Relaxed structures: Pm-3m ThTe(110) on P4/mbm Hf3Si2(100)

6 cells of ThTe(110) on 5 of Hf3Si2(100), with [001] along [01-1]; the film is strained by +3.0% and −1.8% in the plane and −0.5% along its normal. The learned potential PET-MAD placed the film on the substrate, for up to three pairs of terminations. DFT then relaxed up to 6 Å on each side of the interface, with the rest of the substrate held and the rest of the film rigid, and the same atoms of each slab alone.

The interface (60 Hf, 40 Si, 30 Te and 30 Th atoms), relaxed in r2SCAN+rVV10:
160
Lattice="3.6444 6.9865 0 -14.5775 6.9865 0 0 0 40.32" pbc="T T F"
Si -3.644 2.727 7.14
Si 0.001 2.727 7.14
Si -10.932 9.714 7.14
Si -7.288 9.714 7.14
Si -3.644 9.714 7.14
Hf -9.112 4.596 7.545
Hf -5.468 4.596 7.545
Hf -1.823 4.596 7.545
Hf 1.821 4.596 7.545
Hf -9.112 11.582 7.545
Hf -1.823 1.242 8.457
Hf -12.756 8.229 8.457
Hf -9.112 8.229 8.457
Hf -5.467 8.229 8.457
Hf -1.823 8.229 8.457
Si -10.933 6.122 8.791
Si -7.289 6.122 8.791
Si -3.645 6.122 8.791
Si 0 6.122 8.791
Si -10.933 13.109 8.791
Hf -7.291 3.494 9.742
Hf -3.646 3.494 9.742
Hf -0.002 3.494 9.742
Hf -10.935 10.48 9.742
Hf -7.291 10.48 9.742
Si 0 0.865 10.534
Si -10.933 7.851 10.534
Si -7.289 7.851 10.534
Si -3.644 7.851 10.534
Si 0 7.851 10.534
Hf -9.111 5.783 10.9
Hf -5.467 5.783 10.9
Hf -1.823 5.783 10.9
Hf 1.822 5.783 10.9
Hf -9.111 12.77 10.9
Hf -1.822 2.263 11.979
Hf -12.755 9.25 11.979
Hf -9.111 9.25 11.979
Hf -5.467 9.25 11.979
Hf -1.822 9.25 11.979
Si -7.289 4.357 12.315
Si -3.644 4.357 12.315
Si 0 4.357 12.315
Si -10.933 11.344 12.315
Si -7.289 11.344 12.315
Hf 0 0 13.179
Hf -10.933 6.987 13.179
Hf -7.289 6.987 13.179
Hf -3.644 6.987 13.179
Hf 0 6.987 13.179
Si -3.644 2.629 14.043
Si 0 2.629 14.043
Si -10.933 9.615 14.043
Si -7.289 9.615 14.043
Si -3.644 9.615 14.043
Hf -9.111 4.703 14.389
Hf -5.467 4.704 14.389
Hf -1.822 4.704 14.389
Hf 1.822 4.704 14.389
Hf -9.111 11.69 14.389
Hf -1.828 1.227 15.504
Hf -12.759 8.206 15.474
Hf -9.12 8.195 15.465
Hf -5.476 8.198 15.467
Hf -1.818 8.204 15.479
Si -10.937 6.119 15.792
Si -7.278 6.123 15.803
Si -3.657 6.118 15.804
Si 0.025 6.124 15.828
Si -10.942 13.113 15.834
Hf -7.284 10.457 16.642
Hf -7.282 3.49 16.694
Hf -3.647 3.486 16.712
Hf 0.032 3.494 16.698
Hf -10.949 10.48 16.7
Si -10.935 7.844 17.527
Si -7.303 7.837 17.549
Si -3.658 7.874 17.514
Si 0.004 0.911 17.565
Si -0.015 7.854 17.585
Hf -9.102 5.721 17.816
Hf -1.823 5.757 17.841
Hf -5.506 5.787 17.876
Hf -9.091 12.785 17.868
Hf 1.83 5.784 17.959
Hf -5.472 9.239 18.946
Hf -9.147 9.267 18.917
Hf -1.818 2.268 19.046
Hf -12.676 9.289 19.007
Hf -1.858 9.326 18.993
Si -7.312 11.229 19.23
Si -3.689 4.425 19.305
Si -7.293 4.341 19.444
Si 0 4.308 19.361
Si -10.806 11.379 19.383
Hf -10.66 6.752 20.04
Hf -3.54 6.963 20.05
Hf -0.387 6.926 20.141
Hf -14.508 7.043 20.083
Hf -7.539 7.013 20.155
Th -8.768 11.526 21.722
Th -5.464 5.311 21.812
Te -3.925 2.516 21.954
Th -0.488 3.325 22.13
Th -3.701 9.318 22.076
Te -8.895 5.347 22.359
Th -10.346 8.311 22.397
Te -6.987 8.773 22.423
Te -2.084 6.251 22.461
Th 1.429 6.868 22.471
Te -11.95 10.966 22.556
Te -13.565 7.439 22.685
Te -6.349 4.033 25.043
Th -7.87 6.949 25.042
Th -1.226 8.083 25.006
Th -6.052 10.457 25.037
Te -1.532 1.727 25.118
Th -3.048 4.598 25.06
Te -4.531 7.544 25.087
Te -9.378 9.858 25.141
Te 0.276 5.185 25.173
Te -11.17 6.39 25.192
Th -12.765 9.266 25.153
Th -10.935 12.732 25.166
Te -3.932 2.868 27.801
Th -0.592 3.451 27.801
Te -8.791 5.197 27.801
Th -5.451 5.779 27.801
Te -2.11 6.362 27.801
Th 1.231 6.944 27.801
Te -13.65 7.526 27.801
Th -10.31 8.108 27.801
Te -6.969 8.69 27.801
Th -3.628 9.273 27.801
Te -11.828 11.019 27.801
Th -8.488 11.601 27.801
Te -1.504 1.705 30.465
Te -6.363 4.034 30.465
Th -3.018 4.62 30.519
Te 0.318 5.199 30.465
Te -11.222 6.363 30.465
Th -7.877 6.949 30.519
Te -4.541 7.527 30.465
Th -1.196 8.114 30.519
Th -12.736 9.278 30.519
Te -9.4 9.856 30.465
Th -6.055 10.442 30.519
Th -10.914 12.771 30.519
Th -0.594 3.454 32.981
Th -5.453 5.782 32.981
Th 1.228 6.947 32.981
Th -10.312 8.111 32.981
Th -3.631 9.276 32.981
Th -8.49 11.605 32.981
Te -3.93 2.873 33.337
Te -8.789 5.202 33.337
Te -2.107 6.367 33.337
Te -13.648 7.531 33.337
Te -6.966 8.695 33.337
Te -11.826 11.024 33.337

The strained slab of Pm-3m ThTe(110) alone (30 Te and 30 Th atoms), relaxed in r2SCAN+rVV10:
60
Lattice="3.6444 6.9865 0 -14.5775 6.9865 0 0 0 25.6" pbc="T T F"
Te -3.775 3.044 7.249
Te -8.634 5.373 7.249
Te -1.953 6.537 7.249
Te -13.493 7.702 7.249
Te -6.812 8.866 7.249
Te -11.671 11.195 7.249
Th -0.435 3.626 7.54
Th -5.294 5.955 7.54
Th 1.387 7.119 7.54
Th -10.153 8.284 7.54
Th -3.472 9.448 7.54
Th -8.331 11.777 7.54
Th -2.864 4.791 10.035
Th -7.723 7.119 10.035
Th -1.042 8.284 10.035
Th -12.582 9.448 10.035
Th -5.901 10.613 10.035
Th -10.76 12.942 10.035
Te -1.346 1.879 10.084
Te -6.205 4.208 10.084
Te 0.476 5.373 10.084
Te -11.064 6.537 10.084
Te -4.383 7.702 10.084
Te -9.242 10.03 10.084
Te -3.775 3.043 12.8
Th -0.434 3.626 12.8
Te -8.634 5.372 12.8
Th -5.294 5.954 12.8
Te -1.953 6.537 12.8
Th 1.388 7.119 12.8
Te -13.493 7.701 12.8
Th -10.153 8.283 12.8
Te -6.812 8.865 12.8
Th -3.472 9.448 12.8
Te -11.671 11.194 12.8
Th -8.331 11.777 12.8
Te -1.347 1.88 15.464
Te -6.206 4.209 15.464
Th -2.861 4.795 15.518
Te 0.475 5.374 15.464
Te -11.065 6.538 15.464
Th -7.72 7.124 15.518
Te -4.384 7.702 15.464
Th -1.039 8.289 15.518
Th -12.579 9.453 15.518
Te -9.243 10.031 15.464
Th -5.898 10.617 15.518
Th -10.757 12.946 15.518
Th -0.437 3.629 17.98
Th -5.296 5.957 17.98
Th 1.385 7.122 17.98
Th -10.155 8.286 17.98
Th -3.474 9.451 17.98
Th -8.333 11.78 17.98
Te -3.773 3.048 18.336
Te -8.632 5.377 18.336
Te -1.95 6.542 18.336
Te -13.491 7.706 18.336
Te -6.809 8.87 18.336
Te -11.669 11.199 18.336

The interface (60 Hf, 40 Si, 30 Te and 30 Th atoms), relaxed in r2SCAN+rVV10:
160
Lattice="3.6444 6.9865 0 -14.5775 6.9865 0 0 0 40.32" pbc="T T F"
Hf -1.825 1.184 7.202
Hf -12.758 8.17 7.202
Hf -9.114 8.17 7.202
Hf -5.47 8.17 7.202
Hf -1.825 8.17 7.202
Si -10.935 6.174 7.441
Si -7.291 6.174 7.441
Si -3.647 6.174 7.441
Si -0.002 6.174 7.441
Si -10.935 13.161 7.441
Hf -3.647 3.489 8.207
Hf -0.003 3.489 8.207
Hf -10.936 10.475 8.207
Hf -7.292 10.475 8.207
Hf -3.647 10.475 8.207
Si -0.002 0.877 9.158
Si -10.935 7.864 9.158
Si -7.291 7.864 9.158
Si -3.646 7.864 9.158
Si -0.002 7.864 9.158
Hf -9.112 5.804 9.511
Hf -5.468 5.804 9.511
Hf -1.823 5.804 9.511
Hf 1.821 5.804 9.511
Hf -9.112 12.79 9.511
Hf -1.823 2.3 10.524
Hf -12.756 9.287 10.524
Hf -9.112 9.287 10.524
Hf -5.467 9.287 10.524
Hf -1.823 9.287 10.524
Si -7.29 4.351 10.884
Si -3.645 4.351 10.884
Si -0.001 4.351 10.884
Si -10.934 11.338 10.884
Si -7.29 11.338 10.884
Hf -10.937 6.985 11.765
Hf -7.293 6.985 11.765
Hf -3.648 6.985 11.765
Hf -0.004 6.985 11.765
Hf 3.641 6.985 11.765
Si -3.644 2.629 12.607
Si 0 2.629 12.607
Si -10.933 9.615 12.607
Si -7.289 9.615 12.607
Si -3.644 9.615 12.607
Hf -9.111 4.703 12.953
Hf -5.467 4.704 12.953
Hf -1.822 4.704 12.953
Hf 1.822 4.704 12.953
Hf -9.111 11.69 12.953
Hf -1.822 1.21 14.025
Hf -12.755 8.197 14.025
Hf -9.111 8.197 14.025
Hf -5.467 8.197 14.025
Hf -1.822 8.197 14.025
Si -10.933 6.122 14.371
Si -7.289 6.122 14.371
Si -3.644 6.122 14.371
Si 0 6.122 14.371
Si -10.933 13.109 14.371
Hf -3.635 3.491 15.228
Hf -0.002 3.494 15.227
Hf -10.92 10.472 15.231
Hf -7.308 10.49 15.24
Hf -3.648 10.471 15.2
Si -0.005 0.864 16.097
Si -10.917 7.846 16.127
Si -3.656 7.843 16.117
Si 0.004 7.837 16.112
Si -7.311 7.852 16.088
Hf -9.124 5.788 16.444
Hf -5.455 5.798 16.434
Hf 1.822 5.794 16.445
Hf -1.828 5.804 16.463
Hf -9.102 12.795 16.488
Hf -1.829 2.301 17.501
Hf -12.755 9.275 17.481
Hf -5.498 9.301 17.458
Hf -1.809 9.268 17.461
Hf -9.09 9.271 17.561
Si -7.271 4.341 17.757
Si -3.658 4.365 17.825
Si -0.002 4.36 17.824
Si -10.936 11.323 17.832
Si -7.293 11.366 17.898
Hf -7.252 6.996 18.692
Hf 0.021 7.014 18.84
Hf 3.585 6.953 18.779
Hf -10.89 6.962 18.89
Hf -3.673 6.953 18.863
Si -3.703 9.563 19.43
Si -0.008 2.554 19.549
Si -3.667 2.667 19.563
Si -10.982 9.627 19.575
Si -7.188 9.648 19.657
Hf -5.557 4.63 19.761
Hf -1.795 4.657 19.784
Hf 1.8 4.735 19.758
Hf -8.941 4.771 19.755
Hf -9.185 11.667 19.857
Th -8.625 7.778 21.609
Th -2 8.706 21.586
Te -0.172 5.979 21.907
Th 3.115 6.639 22.124
Te -11.857 6.993 22.068
Th 1.291 2.848 22.173
Te -7.096 4.831 22.312
Th -3.701 5.282 22.286
Te -5.219 8.195 22.293
Th -6.821 11.107 22.341
Te -2.025 2.522 22.375
Te -10 10.668 22.494
Th -6.081 6.517 24.909
Te -2.69 7.103 24.942
Th 0.628 7.714 24.915
Th -4.247 9.969 24.904
Te 0.348 1.285 25.03
Te -4.56 3.615 25.036
Th -1.191 4.197 24.958
Te 2.116 4.783 24.954
Te -9.409 5.911 24.994
Th -10.858 8.825 24.958
Th -9.084 12.348 25.008
Te -7.562 9.425 25.065
Te -2.111 2.443 27.668
Th 1.23 3.025 27.668
Te -6.97 4.771 27.668
Th -3.629 5.354 27.668
Te -0.288 5.936 27.668
Th 3.052 6.518 27.668
Te -11.829 7.1 27.668
Th -8.488 7.682 27.668
Te -5.148 8.265 27.668
Th -1.807 8.847 27.668
Te -10.007 10.594 27.668
Th -6.666 11.176 27.668
Te 0.318 1.28 30.332
Te -4.541 3.608 30.332
Te 2.14 4.773 30.332
Te -9.401 5.937 30.332
Te -2.719 7.102 30.332
Te -7.578 9.431 30.332
Th -1.196 4.194 30.387
Th -6.055 6.523 30.387
Th 0.626 7.688 30.387
Th -10.915 8.852 30.387
Th -4.233 10.017 30.387
Th -9.092 12.345 30.387
Th 1.228 3.028 32.848
Th -3.631 5.357 32.848
Th 3.05 6.521 32.848
Th -8.491 7.686 32.848
Th -1.809 8.85 32.848
Th -6.668 11.179 32.848
Te -2.108 2.448 33.205
Te -6.967 4.776 33.205
Te -0.286 5.941 33.205
Te -11.826 7.105 33.205
Te -5.145 8.27 33.205
Te -10.004 10.598 33.205

The interface (60 Hf, 40 Si, 30 Te and 30 Th atoms), relaxed in r2SCAN+rVV10:
160
Lattice="3.6444 6.9865 0 -14.5775 6.9865 0 0 0 40.32" pbc="T T F"
Hf -0.001 0.05 7.054
Hf -10.934 7.037 7.054
Hf -7.29 7.037 7.054
Hf -3.645 7.037 7.054
Hf -0.001 7.037 7.054
Si -3.645 2.673 7.802
Si -0.001 2.673 7.802
Si -10.934 9.66 7.802
Si -7.29 9.66 7.802
Si -3.645 9.66 7.802
Hf -9.113 4.725 8.189
Hf -5.468 4.725 8.189
Hf -1.824 4.725 8.189
Hf 1.821 4.725 8.189
Hf -9.113 11.711 8.189
Hf -1.822 1.208 9.23
Hf -12.755 8.195 9.23
Hf -9.111 8.195 9.23
Hf -5.466 8.195 9.23
Hf -1.822 8.195 9.23
Si -10.933 6.121 9.578
Si -7.288 6.121 9.578
Si -3.644 6.121 9.578
Si 0 6.121 9.578
Si -10.933 13.108 9.578
Hf -7.29 3.501 10.44
Hf -3.646 3.501 10.44
Hf -0.001 3.501 10.44
Hf -10.934 10.488 10.44
Hf -7.29 10.488 10.44
Si 0 0.863 11.31
Si -10.933 7.85 11.31
Si -7.288 7.85 11.31
Si -3.644 7.85 11.31
Si 0.001 7.85 11.31
Hf -9.111 5.775 11.656
Hf -5.467 5.775 11.656
Hf -1.823 5.775 11.656
Hf 1.822 5.775 11.656
Hf -9.111 12.761 11.656
Hf -1.822 2.283 12.714
Hf -12.755 9.269 12.714
Hf -9.111 9.269 12.714
Hf -5.467 9.269 12.714
Hf -1.822 9.269 12.714
Si -7.289 4.357 13.06
Si -3.644 4.357 13.06
Si 0 4.357 13.06
Si -10.933 11.344 13.06
Si -7.289 11.344 13.06
Hf 0 0 13.924
Hf -10.933 6.987 13.924
Hf -7.289 6.987 13.924
Hf -3.644 6.987 13.924
Hf 0 6.987 13.924
Si -3.644 2.629 14.789
Si 0 2.629 14.789
Si -10.933 9.615 14.789
Si -7.289 9.615 14.789
Si -3.644 9.615 14.789
Hf -9.117 4.711 15.136
Hf -5.461 4.703 15.146
Hf -1.829 4.702 15.138
Hf 1.82 4.71 15.142
Hf -9.108 11.696 15.151
Hf -1.83 1.19 16.206
Hf -12.755 8.2 16.22
Hf -9.116 8.197 16.23
Hf -5.461 8.189 16.197
Hf -1.831 8.186 16.216
Si -7.278 6.126 16.531
Si -10.931 13.113 16.543
Si -10.922 6.142 16.601
Si -3.639 6.125 16.574
Si -0.017 6.108 16.572
Hf -3.647 3.459 17.412
Hf -0.012 3.475 17.394
Hf -10.942 10.458 17.401
Hf -7.268 10.489 17.41
Hf -3.649 10.467 17.389
Si -7.268 7.835 18.243
Si -0.009 0.869 18.283
Si 0.006 7.811 18.304
Si -3.669 7.869 18.332
Si -10.922 7.848 18.448
Hf -5.499 5.748 18.603
Hf 1.836 5.728 18.607
Hf -9.032 5.762 18.623
Hf -9.147 12.782 18.614
Hf -1.849 5.768 18.658
Hf -1.856 2.319 19.585
Hf -5.552 9.339 19.631
Hf -1.79 9.286 19.617
Hf -9.001 9.354 19.581
Hf -12.804 9.342 19.681
Si -7.227 4.182 19.995
Si -3.716 4.342 19.961
Si -0.038 4.292 19.977
Si -10.893 11.298 19.964
Si -7.293 11.473 20.003
Th -10.686 7.111 21.56
Th 1.068 6.255 21.847
Th -5.507 5.194 22.227
Te -7.072 8.208 22.197
Te -4.047 2.179 22.417
Te -13.862 6.937 22.427
Th -3.706 8.789 22.374
Th -8.981 10.949 22.361
Th -0.692 2.845 22.485
Te -2.214 5.845 22.502
Te -12.097 10.183 22.561
Te -8.854 4.666 22.662
Th -3.168 4.035 25.096
Th -8.035 6.38 25.129
Te -4.707 6.943 25.129
Th -1.32 7.5 25.091
Th -6.199 9.855 25.096
Th -11.11 12.157 25.13
Te -1.657 1.11 25.19
Te -6.484 3.444 25.151
Te 0.175 4.583 25.2
Te -11.382 5.756 25.154
Th -12.927 8.609 25.156
Te -9.533 9.275 25.204
Te -4.085 2.269 27.841
Th -0.744 2.852 27.841
Te -8.944 4.598 27.841
Th -5.604 5.181 27.841
Te -2.263 5.763 27.841
Th 1.078 6.345 27.841
Te -13.803 6.927 27.841
Th -10.463 7.509 27.841
Te -7.122 8.091 27.841
Th -3.781 8.674 27.841
Te -11.981 10.42 27.841
Th -8.641 11.002 27.841
Te -1.657 1.107 30.505
Te -6.516 3.435 30.505
Te 0.166 4.6 30.505
Te -11.375 5.764 30.505
Te -4.694 6.928 30.505
Te -9.553 9.257 30.505
Th -3.171 4.021 30.56
Th -8.03 6.35 30.56
Th -1.348 7.515 30.56
Th -12.889 8.679 30.56
Th -6.208 9.844 30.56
Th -11.067 12.172 30.56
Th -0.747 2.855 33.021
Th -5.606 5.184 33.021
Th 1.075 6.348 33.021
Th -10.465 7.512 33.021
Th -3.784 8.677 33.021
Th -8.643 11.006 33.021
Te -4.082 2.275 33.378
Te -8.942 4.603 33.378
Te -2.26 5.768 33.378
Te -13.801 6.932 33.378
Te -7.119 8.097 33.378
Te -11.979 10.425 33.378
